Relaxed structures: P6/mmm YSi2(11-20) on P-4m2 InGaSb2(100) [zincblende (110)]

5 cells of YSi2(11-20) on 5 of InGaSb2(100), with [1-10-2] along [02-1]; the film is strained by +3.9% and −2.4% in the plane and −1.3% along its normal. The learned potential PET-MAD placed the film on the substrate, for up to three pairs of terminations. DFT then relaxed up to 6 Å on each side of the interface, with the rest of the substrate held and the rest of the film rigid, and the same atoms of each slab alone.

The interface (25 Ga, 25 In, 50 Sb, 60 Si and 30 Y atoms), relaxed in r2SCAN+rVV10:
190
Lattice="-8.8893 6.3882 0 -4.4447 -12.7764 0 0 0 46.08" pbc="T T F"
Sb -4.447 -11.217 6.563
Sb -8.892 -4.829 6.563
Sb -4.447 -4.829 6.563
Sb -8.892 1.559 6.563
Sb -4.447 1.559 6.563
Ga -6.67 -10.019 7.423
Ga -11.115 -3.631 7.423
Ga -6.67 -3.631 7.423
Ga -2.225 -3.631 7.423
Ga -6.67 2.757 7.423
In -4.442 -12.697 8.996
In -8.887 -6.309 8.996
In -4.442 -6.309 8.996
In -8.887 0.08 8.996
In -4.442 0.08 8.996
Sb -6.668 -8.041 9.156
Sb -11.112 -1.653 9.156
Sb -6.668 -1.653 9.156
Sb -2.223 -1.653 9.156
Sb -6.668 4.736 9.156
Sb -4.445 -11.069 11.323
Ga -6.667 -9.582 11.323
Sb -8.889 -4.681 11.323
Sb -4.445 -4.681 11.323
Ga -11.112 -3.194 11.323
Ga -6.667 -3.194 11.323
Ga -2.222 -3.194 11.323
Sb -8.889 1.708 11.323
Sb -4.445 1.708 11.323
Ga -6.667 3.194 11.323
Sb -6.667 -8.096 13.546
In -8.889 -6.388 13.546
In -4.445 -6.388 13.546
Sb -11.112 -1.707 13.546
Sb -6.667 -1.707 13.546
Sb -2.222 -1.707 13.546
In -8.889 0 13.546
In -4.445 0 13.546
In 0 0 13.546
Sb -6.667 4.681 13.546
Sb -4.445 -11.069 15.768
Ga -6.667 -9.582 15.768
Sb -8.889 -4.681 15.768
Sb -4.445 -4.681 15.768
Ga -11.112 -3.194 15.768
Ga -6.667 -3.194 15.768
Ga -2.222 -3.194 15.768
Sb -8.889 1.708 15.768
Sb -4.445 1.708 15.768
Ga -6.667 3.194 15.768
Sb -6.667 -8.096 17.99
In -8.889 -6.388 17.99
In -4.445 -6.388 17.99
Sb -11.112 -1.707 17.99
Sb -6.667 -1.707 17.99
Sb -2.222 -1.707 17.99
In -8.889 0 17.99
In -4.445 0 17.99
In 0 0 17.99
Sb -6.667 4.681 17.99
Sb -4.445 -11.069 20.213
Ga -6.667 -9.582 20.213
Sb -8.889 -4.681 20.213
Sb -4.445 -4.681 20.213
Ga -11.112 -3.194 20.213
Ga -6.667 -3.194 20.213
Ga -2.222 -3.194 20.213
Sb -8.889 1.708 20.213
Sb -4.445 1.708 20.213
Ga -6.667 3.194 20.213
Sb -6.64 -8.114 22.443
In -8.874 -6.431 22.416
Sb -11.12 -1.66 22.386
Sb -6.685 -1.716 22.419
Sb -2.215 -1.703 22.392
In -4.447 -0.052 22.385
Sb -6.708 4.745 22.357
In -4.476 -12.702 22.505
In -4.467 -6.349 22.486
In -8.887 0.04 22.495
Ga -11.103 -3.181 24.545
Sb -4.461 1.721 24.532
Ga -6.629 3.222 24.497
Sb -8.894 -4.682 24.622
Ga -6.664 -3.245 24.598
Ga -2.336 -3.144 24.61
Ga -6.701 -9.589 24.674
Sb -8.928 1.847 24.661
Sb -4.441 -11.04 24.809
Sb -4.465 -4.759 24.809
Sb -6.774 -1.697 26.745
Sb -10.917 -1.814 26.835
Sb -2.435 -1.706 26.824
Sb -6.537 4.426 26.836
In -8.853 6.054 26.759
In -8.864 0.219 26.938
In -4.704 0.21 26.864
Sb -6.764 -8.183 26.951
In -8.962 -6.218 26.962
In -4.402 -6.572 27.053
Si -6.352 2.111 29.216
Si -6.273 -9.793 29.26
Si -8.755 1.741 29.296
Si -11.901 -6.563 29.407
Si -7.206 -5.779 29.417
Si -7.919 -2.15 29.367
Si -5.527 -1.646 29.398
Si -3.926 -9.305 29.541
Y -9.128 -8.171 29.468
Si -4.809 -5.351 29.463
Y -10.019 -4.263 29.535
Y -2.769 -3.079 29.629
Si -0.879 -0.725 29.552
Y -10.85 -0.616 29.637
Y -3.603 0.668 29.688
Si -7.446 -9.865 31.399
Si -9.987 1.554 31.379
Si -5.375 2.419 31.373
Y -8.136 3.923 31.444
Y -5.522 -7.577 31.496
Si -10.685 -6.479 31.451
Si -8.338 -6.057 31.451
Si -3.503 -5.27 31.476
Y -6.382 -3.735 31.519
Si -11.629 -2.691 31.537
Si -9.185 -2.263 31.49
Si -4.442 -1.423 31.543
Y -7.214 0.025 31.474
Y -4.625 -11.418 31.624
Si -2.065 -1 31.566
Si -6.514 2.199 33.443
Si -6.28 -9.699 33.469
Si -3.938 -9.264 33.535
Y -9.061 -8.225 33.457
Si -11.862 -6.745 33.474
Si -7.118 -5.882 33.474
Si -4.783 -5.457 33.473
Y -9.953 -4.382 33.505
Y -2.809 -3.141 33.501
Si -8.01 -2.048 33.495
Si -5.661 -1.645 33.514
Si -0.849 -0.794 33.534
Y -10.819 -0.566 33.5
Y -3.724 0.713 33.518
Si -8.85 1.769 33.459
Y -4.602 -11.424 35.473
Si -7.445 -9.93 35.469
Y -5.491 -7.591 35.473
Si -10.651 -6.533 35.466
Si -8.334 -6.097 35.469
Si -3.539 -5.255 35.466
Y -6.38 -3.758 35.473
Si -11.54 -2.7 35.466
Si -9.223 -2.264 35.469
Si -4.428 -1.422 35.466
Si -2.111 -0.987 35.469
Y -7.269 0.075 35.473
Si -10.112 1.569 35.469
Si -5.317 2.411 35.466
Y -8.158 3.907 35.473
Si -6.259 -9.728 37.47
Si -3.836 -9.286 37.471
Y -9.046 -8.231 37.49
Si -11.836 -6.731 37.471
Si -7.148 -5.895 37.47
Si -4.725 -5.453 37.471
Y -9.935 -4.398 37.49
Y -2.824 -3.121 37.49
Si -8.037 -2.062 37.47
Si -5.614 -1.62 37.471
Si -0.925 -0.784 37.47
Y -10.824 -0.566 37.49
Y -3.713 0.712 37.49
Si -8.925 1.771 37.47
Si -6.503 2.213 37.471
Y -4.606 -11.424 39.287
Y -5.495 -7.591 39.287
Y -6.384 -3.758 39.287
Y -7.273 0.075 39.287
Y -8.162 3.908 39.287
Si -7.378 -9.928 39.537
Si -10.718 -6.541 39.532
Si -8.267 -6.095 39.537
Si -3.607 -5.263 39.532
Si -11.607 -2.708 39.532
Si -9.156 -2.262 39.537
Si -4.496 -1.43 39.532
Si -2.045 -0.984 39.537
Si -10.045 1.571 39.537
Si -5.385 2.403 39.532

The strained slab of P6/mmm YSi2(11-20) alone (60 Si and 30 Y atoms), relaxed in r2SCAN+rVV10:
90
Lattice="-8.8893 6.3882 0 -4.4447 -12.7764 0 0 0 24" pbc="T T F"
Si -6.275 -9.763 6.96
Si -3.843 -9.27 6.96
Si -11.844 -6.715 6.96
Si -7.164 -5.93 6.96
Si -4.732 -5.437 6.959
Si -8.053 -2.097 6.96
Si -5.621 -1.604 6.959
Si -0.941 -0.82 6.96
Si -8.942 1.736 6.96
Si -6.51 2.228 6.96
Y -9.061 -8.238 7.176
Y -9.949 -4.405 7.176
Y -2.838 -3.128 7.176
Y -10.838 -0.572 7.176
Y -3.727 0.705 7.176
Y -4.616 -11.433 9.024
Si -7.411 -9.941 9.014
Y -5.505 -7.6 9.024
Si -10.709 -6.537 9.014
Si -8.3 -6.108 9.014
Si -3.598 -5.259 9.014
Y -6.394 -3.767 9.024
Si -11.598 -2.704 9.014
Si -9.189 -2.275 9.014
Si -4.487 -1.426 9.015
Si -2.078 -0.997 9.014
Y -7.283 0.066 9.024
Si -10.078 1.558 9.014
Si -5.376 2.407 9.015
Y -8.172 3.899 9.024
Si -6.234 -9.727 11.019
Si -3.893 -9.305 11.016
Y -9.061 -8.239 11.025
Si -11.893 -6.75 11.016
Si -7.123 -5.894 11.019
Si -4.782 -5.472 11.016
Y -9.95 -4.406 11.025
Y -2.839 -3.128 11.025
Si -8.012 -2.061 11.019
Si -5.671 -1.639 11.016
Si -0.901 -0.783 11.019
Y -10.84 -0.573 11.025
Y -3.728 0.705 11.025
Si -8.901 1.772 11.019
Si -6.56 2.194 11.016
Y -4.618 -11.432 12.989
Si -7.46 -9.938 12.986
Y -5.507 -7.599 12.989
Si -10.666 -6.541 12.983
Si -8.349 -6.105 12.986
Si -3.555 -5.263 12.983
Y -6.396 -3.766 12.989
Si -11.555 -2.708 12.983
Si -9.238 -2.272 12.986
Si -4.444 -1.43 12.983
Si -2.127 -0.995 12.986
Y -7.285 0.067 12.989
Si -10.127 1.561 12.986
Si -5.333 2.403 12.983
Y -8.173 3.9 12.989
Si -6.274 -9.736 14.987
Si -3.851 -9.294 14.987
Y -9.062 -8.239 15.007
Si -11.852 -6.739 14.987
Si -7.163 -5.903 14.987
Si -4.74 -5.461 14.987
Y -9.951 -4.406 15.007
Y -2.839 -3.129 15.007
Si -8.052 -2.07 14.987
Si -5.629 -1.628 14.987
Si -0.941 -0.792 14.987
Y -10.84 -0.573 15.007
Y -3.728 0.704 15.007
Si -8.941 1.763 14.987
Si -6.518 2.205 14.987
Y -4.622 -11.432 16.804
Y -5.511 -7.599 16.804
Y -6.4 -3.766 16.804
Y -7.289 0.067 16.804
Y -8.178 3.9 16.804
Si -10.734 -6.549 17.049
Si -3.622 -5.271 17.049
Si -11.623 -2.716 17.049
Si -4.511 -1.438 17.049
Si -5.4 2.395 17.049
Si -7.394 -9.936 17.054
Si -8.283 -6.103 17.054
Si -9.172 -2.27 17.054
Si -2.06 -0.992 17.054
Si -10.06 1.563 17.054

The interface (25 Ga, 25 In, 50 Sb, 60 Si and 30 Y atoms), relaxed in r2SCAN+rVV10:
190
Lattice="-8.8893 6.3882 0 -4.4447 -12.7764 0 0 0 46.08" pbc="T T F"
Sb -6.674 -8.316 6.699
Sb -11.119 -1.928 6.699
Sb -6.674 -1.928 6.699
Sb -2.229 -1.928 6.699
Sb -6.674 4.46 6.699
In -8.896 -6.838 7.449
In -4.452 -6.838 7.449
In -8.896 -0.45 7.449
In -4.452 -0.45 7.449
In -8.896 5.939 7.449
Sb -4.441 -11.024 9.141
Ga -6.662 -9.53 9.081
Sb -8.886 -4.636 9.141
Sb -4.441 -4.636 9.141
Ga -11.106 -3.142 9.081
Ga -6.662 -3.142 9.081
Ga -2.217 -3.142 9.081
Sb -8.886 1.752 9.141
Sb -4.441 1.752 9.141
Ga -6.662 3.246 9.081
Sb -6.667 -8.096 11.358
In -8.889 -6.388 11.358
In -4.445 -6.388 11.358
Sb -11.112 -1.707 11.358
Sb -6.667 -1.707 11.358
Sb -2.222 -1.707 11.358
In -8.889 0 11.358
In -4.445 0 11.358
In 0 0 11.358
Sb -6.667 4.681 11.358
Sb -4.445 -11.069 13.581
Ga -6.667 -9.582 13.581
Sb -8.889 -4.681 13.581
Sb -4.445 -4.681 13.581
Ga -11.112 -3.194 13.581
Ga -6.667 -3.194 13.581
Ga -2.222 -3.194 13.581
Sb -8.889 1.708 13.581
Sb -4.445 1.708 13.581
Ga -6.667 3.194 13.581
Sb -6.667 -8.096 15.803
In -8.889 -6.388 15.803
In -4.445 -6.388 15.803
Sb -11.112 -1.707 15.803
Sb -6.667 -1.707 15.803
Sb -2.222 -1.707 15.803
In -8.889 0 15.803
In -4.445 0 15.803
In 0 0 15.803
Sb -6.667 4.681 15.803
Sb -4.445 -11.069 18.025
Ga -6.667 -9.582 18.025
Sb -8.889 -4.681 18.025
Sb -4.445 -4.681 18.025
Ga -11.112 -3.194 18.025
Ga -6.667 -3.194 18.025
Ga -2.222 -3.194 18.025
Sb -8.889 1.708 18.025
Sb -4.445 1.708 18.025
Ga -6.667 3.194 18.025
Sb -6.667 -8.096 20.248
In -8.889 -6.388 20.248
In -4.445 -6.388 20.248
Sb -11.112 -1.707 20.248
Sb -6.667 -1.707 20.248
Sb -2.222 -1.707 20.248
In -8.889 0 20.248
In -4.445 0 20.248
In 0 0 20.248
Sb -6.667 4.681 20.248
Ga -6.637 -9.623 22.441
Sb -8.91 -4.582 22.364
Ga -2.244 -3.268 22.399
Ga -6.723 3.135 22.429
Sb -4.402 -11.078 22.479
Sb -4.48 -4.689 22.488
Ga -11.123 -3.119 22.517
Ga -6.668 -3.143 22.511
Sb -8.915 1.634 22.535
Sb -4.46 1.709 22.495
In -8.95 -6.508 24.327
Sb -2.263 -1.703 24.544
Sb -6.671 -8.055 24.562
In -8.851 6.255 24.619
In -4.423 -6.385 24.729
In -4.536 -0.054 24.689
Sb -6.654 4.546 24.672
Sb -6.724 -1.784 24.837
Sb -11.089 -1.678 24.806
In -8.867 0.049 24.895
Sb -4.618 -10.946 26.602
Sb -9.054 -5.066 26.653
Ga -6.913 -3.569 26.899
Ga -11.115 -3.433 26.877
Ga -6.627 -9.154 27.003
Sb -4.454 -4.746 27.035
Ga -2.413 -2.679 26.986
Sb -4.473 1.55 27.123
Sb -8.854 1.915 27.094
Ga -6.555 3.406 27.147
Si -4.02 -6.55 29.038
Si -5.403 -10.852 29.196
Si -11.067 -7.779 29.162
Si -6.433 -6.913 29.225
Si -11.96 -3.936 29.295
Si -7.146 -3.015 29.31
Si -8.148 0.557 29.265
Si -9.022 4.614 29.307
Y -2.153 -4.084 29.436
Si -4.822 -2.499 29.372
Y -2.839 -0.335 29.403
Si -5.787 1.063 29.37
Y -8.151 -9.303 29.476
Y -10.187 -1.572 29.451
Y -9.153 -5.466 29.586
Si -2.909 -6.251 31.221
Si -6.563 -11 31.332
Y -4.728 -8.635 31.322
Si -9.863 -7.647 31.288
Si -7.471 -7.146 31.338
Si -8.439 -3.254 31.283
Si -1.258 -2.027 31.343
Si -9.392 0.584 31.289
Si -4.511 1.35 31.332
Y -7.382 2.855 31.345
Y -12.671 -6.067 31.367
Y -5.616 -4.763 31.355
Si -10.787 -3.696 31.354
Si -3.668 -2.39 31.394
Y -6.479 -0.951 31.424
Si -5.421 -10.747 33.344
Y -8.232 -9.277 33.338
Si -11.066 -7.795 33.312
Si -6.304 -6.911 33.343
Si -3.98 -6.488 33.31
Y -9.152 -5.427 33.33
Y -2.05 -4.149 33.333
Si -11.988 -3.923 33.338
Si -7.253 -3.078 33.315
Y -10.049 -1.571 33.325
Si -8.123 0.757 33.301
Si -5.776 1.193 33.323
Si -8.962 4.584 33.345
Si -4.914 -2.653 33.36
Y -2.902 -0.306 33.359
Si -6.661 -10.953 35.307
Y -4.707 -8.614 35.31
Si -9.867 -7.556 35.303
Si -7.55 -7.12 35.307
Si -2.755 -6.278 35.303
Y -12.708 -6.059 35.31
Y -5.596 -4.782 35.31
Si -10.756 -3.723 35.303
Si -8.439 -3.288 35.307
Si -3.644 -2.445 35.303
Si -1.328 -2.01 35.307
Y -6.485 -0.949 35.31
Si -9.328 0.545 35.307
Si -4.533 1.387 35.303
Y -7.374 2.884 35.31
Si -5.475 -10.751 37.308
Y -8.262 -9.255 37.328
Si -11.052 -7.754 37.308
Si -6.364 -6.918 37.308
Si -3.941 -6.476 37.308
Y -9.151 -5.422 37.328
Y -2.04 -4.144 37.328
Si -11.941 -3.921 37.308
Si -7.253 -3.085 37.308
Si -4.83 -2.643 37.308
Y -10.04 -1.589 37.328
Y -2.929 -0.311 37.328
Si -8.142 0.748 37.308
Si -5.719 1.19 37.308
Si -9.031 4.581 37.308
Y -4.712 -8.614 39.125
Y -12.712 -6.059 39.125
Y -5.6 -4.781 39.125
Y -6.489 -0.948 39.125
Y -7.378 2.885 39.125
Si -6.595 -10.951 39.375
Si -9.935 -7.564 39.37
Si -7.483 -7.118 39.375
Si -2.823 -6.286 39.37
Si -10.823 -3.731 39.37
Si -8.372 -3.285 39.375
Si -3.712 -2.453 39.37
Si -1.261 -2.007 39.375
Si -9.261 0.548 39.375
Si -4.601 1.38 39.37
